Relaxed crystal structures

RbScHf2Te6 (P-31m), relaxed in r2SCAN+rVV10:
{"group": "P-31m", "cell": {"a": 7.042, "c": 8.936}, "sites": [["Sc", "1a", 0, 0, 0], ["Hf", "2c", "1/3", "2/3", 0], ["Te", "6k", 0.3396, 0, 0.1905], ["Rb", "1b", 0, 0, 0.5]]}

Cs2Ta2Te3Se3 (P3m1), relaxed in r2SCAN+rVV10:
{"group": "P3m1", "cell": {"a": 7.879, "c": 6.233}, "sites": [["Ta", "1a", 0, 0, 0.285], ["Ta", "1a", 0, 0, 0.7706], ["Te", "3d", 0.1678, 0.8322, -0.0012], ["Se", "3d", 0.8462, 0.1538, 0.4987], ["Cs", "1c", "2/3", "1/3", -0.0077], ["Cs", "1b", "1/3", "2/3", 0.4955]]}

Cs2Ta2Te3Se3 (C2), relaxed in r2SCAN+rVV10:
{"group": "C2", "cell": {"a": 7.813, "b": 13.584, "c": 6.256, "beta": 90.58}, "sites": [["Cs", "2a", 0, 0, 0], ["Cs", "2b", 0, 0.6562, 0.5], ["Ta", "4c", 0.0419, 0.3283, 0.2602], ["Te", "2a", 0, 0.4935, 0], ["Te", "4c", 0.2465, 0.7469, 0.0199], ["Se", "2b", 0, 0.177, 0.5], ["Se", "4c", 0.2337, 0.4047, 0.5228]]}

Cs2Ta2Te3S3 (C2), relaxed in r2SCAN+rVV10:
{"group": "C2", "cell": {"a": 7.81, "b": 13.442, "c": 6.202, "beta": 91.13}, "sites": [["Cs", "2a", 0, 0, 0], ["Cs", "2b", 0, 0.6563, 0.5], ["Ta", "4c", 0.0441, 0.3282, 0.2667], ["Te", "2a", 0, 0.4948, 0], ["Te", "4c", 0.2458, 0.7469, 0.0163], ["S", "2b", 0, 0.1858, 0.5], ["S", "4c", 0.219, 0.4017, 0.5244]]}

Cs2Ta2Te3S3 (Cm), relaxed in r2SCAN+rVV10:
{"group": "Im", "cell": {"a": 7.818, "b": 9.092, "c": 10.722, "beta": 87.81}, "sites": [["Ta", "2a", 0, 0, 0.167], ["Ta", "2a", 0.0133, 0, 0.8512], ["Te", "4b", -0.0158, 0.2327, 0.0113], ["Te", "2a", 0.2867, 0, 0.2749], ["S", "2a", 0.7828, 0, 0.3025], ["S", "2a", 0.2644, 0, 0.7507], ["S", "2a", 0.7976, 0, 0.7242], ["Cs", "4b", 0.9918, 0.2575, 0.5008]]}

CsAlTa4Te4 (Immm), relaxed in r2SCAN+rVV10:
{"group": "Immm", "cell": {"a": 11.888, "b": 20.118, "c": 4.85}, "sites": [["Al", "4i", 0, 0, 0.25], ["Te", "4e", 0.3343, 0, 0], ["Te", "4g", 0, 0.1972, 0], ["Te", "8n", 0.2631, 0.3586, 0], ["Ta", "8n", 0.1392, 0.0822, 0], ["Ta", "4f", 0.3028, 0.5, 0], ["Ta", "4h", 0, 0.1162, 0.5], ["Cs", "4h", 0, 0.3403, 0.5]]}

KAlTa4Te4 (P4/m), relaxed in r2SCAN+rVV10:
{"group": "P4/m", "cell": {"a": 12.437, "c": 4.85}, "sites": [["Al", "2g", 0, 0, 0.2502], ["K", "2e", 0.5, 0, 0], ["Te", "4j", 0.2745, 0.1659, 0], ["Te", "4k", 0.3105, 0.9191, 0.5], ["Ta", "4j", 0.1819, 0.9543, 0], ["Ta", "4k", 0.1626, 0.096, 0.5]]}

KAlTa4Te4 (C222), relaxed in r2SCAN+rVV10:
{"group": "C222", "cell": {"a": 14.637, "b": 40.903, "c": 4.853}, "sites": [["Al", "4g", 0, 0.1274, 0], ["Al", "4h", 0, 0.1273, 0.5], ["K", "4k", 0.25, 0.25, 0.2501], ["K", "4e", 0.2795, 0, 0], ["Te", "8l", 0.253, 0.1642, 0.2505], ["Te", "8l", 0.1007, 0.0381, 0.2568], ["Te", "8l", 0.7462, 0.0892, 0.2493], ["Te", "8l", 0.8975, 0.2175, 0.2498], ["Ta", "8l", 0.0617, 0.1799, 0.2503], ["Ta", "8l", 0.148, 0.1056, 0.2507], ["Ta", "8l", 0.9373, 0.0748, 0.2482], ["Ta", "8l", 0.8508, 0.1492, 0.2496]]}

CuAlTa4Te4 (P422), relaxed in r2SCAN+rVV10:
{"group": "P422", "cell": {"a": 10.37, "c": 4.861}, "sites": [["Al", "1a", 0, 0, 0], ["Al", "1b", 0, 0, 0.5], ["Cu", "2e", 0.5, 0, 0], ["Te", "8p", 0.3532, 0.1559, 0.2682], ["Ta", "8p", 0.0837, 0.2097, 0.2471]]}

CsAlTa4Te4 (P4/m), relaxed in r2SCAN+rVV10:
{"group": "P4/m", "cell": {"a": 15.676, "c": 4.851}, "sites": [["Cs", "4j", 0.094, 0.4055, 0], ["Al", "2g", 0, 0, 0.25], ["Al", "2h", 0.5, 0.5, 0.2503], ["Ta", "4j", -0.0057, 0.1486, 0], ["Ta", "4j", 0.3675, 0.4319, 0], ["Ta", "4k", 0.1013, 0.1108, 0.5], ["Ta", "4k", 0.3571, 0.545, 0.5], ["Te", "4j", 0.1736, 0.1852, 0], ["Te", "4j", 0.2579, 0.579, 0], ["Te", "4k", -0.0125, 0.2548, 0.5], ["Te", "4k", 0.2749, 0.3816, 0.5]]}

Cs2Ta2Te3S3 (P2221), relaxed in r2SCAN+rVV10:
{"group": "P222_1", "cell": {"a": 7.719, "b": 13.394, "c": 6.113}, "sites": [["Ta", "2a", 0.0393, 0, 0], ["Ta", "2b", 0.5386, 0.5, 0], ["S", "2c", 0, 0.8579, 0.25], ["S", "4e", 0.2214, 0.073, 0.2582], ["Te", "2d", 0.5, 0.3291, 0.25], ["Te", "4e", 0.7588, 0.5847, 0.2773], ["Cs", "2c", 0, 0.3017, 0.25], ["Cs", "2d", 0.5, 0.8552, 0.25]]}

Cs2Ta2Te3S3 (Amm2), relaxed in r2SCAN+rVV10:
{"group": "Amm2", "cell": {"a": 6.079, "b": 7.554, "c": 13.668}, "sites": [["Cs", "2a", 0, 0, 0], ["Cs", "2b", 0.5, 0, 0.3425], ["Ta", "4c", 0.2451, 0, 0.6984], ["Te", "2a", 0, 0, 0.5214], ["Te", "4e", 0.5, 0.2447, 0.0967], ["S", "2b", 0.5, 0, 0.8335], ["S", "4d", 0, 0.228, 0.759]]}

Cs2Ta2Te3S3 (C2), relaxed in r2SCAN+rVV10:
{"group": "C2", "cell": {"a": 13.606, "b": 7.925, "c": 12.012, "beta": 93.2}, "sites": [["Cs", "4c", 0.1506, 0, 0.3764], ["Cs", "4c", 0.1808, 0.9951, 0.885], ["Ta", "2a", 0, 0.4, 0], ["Ta", "2b", 0, 0.4754, 0.5], ["Ta", "4c", 0.0188, 0.4528, 0.7426], ["Te", "4c", 0.0607, 0.7194, 0.0998], ["Te", "4c", 0.0986, 0.7198, 0.6373], ["Te", "4c", 0.1619, 0.5145, 0.366], ["S", "4c", 0.0712, 0.2469, 0.6197], ["S", "4c", 0.0782, 0.2414, 0.1392], ["S", "4c", 0.1465, 0.4343, 0.889]]}
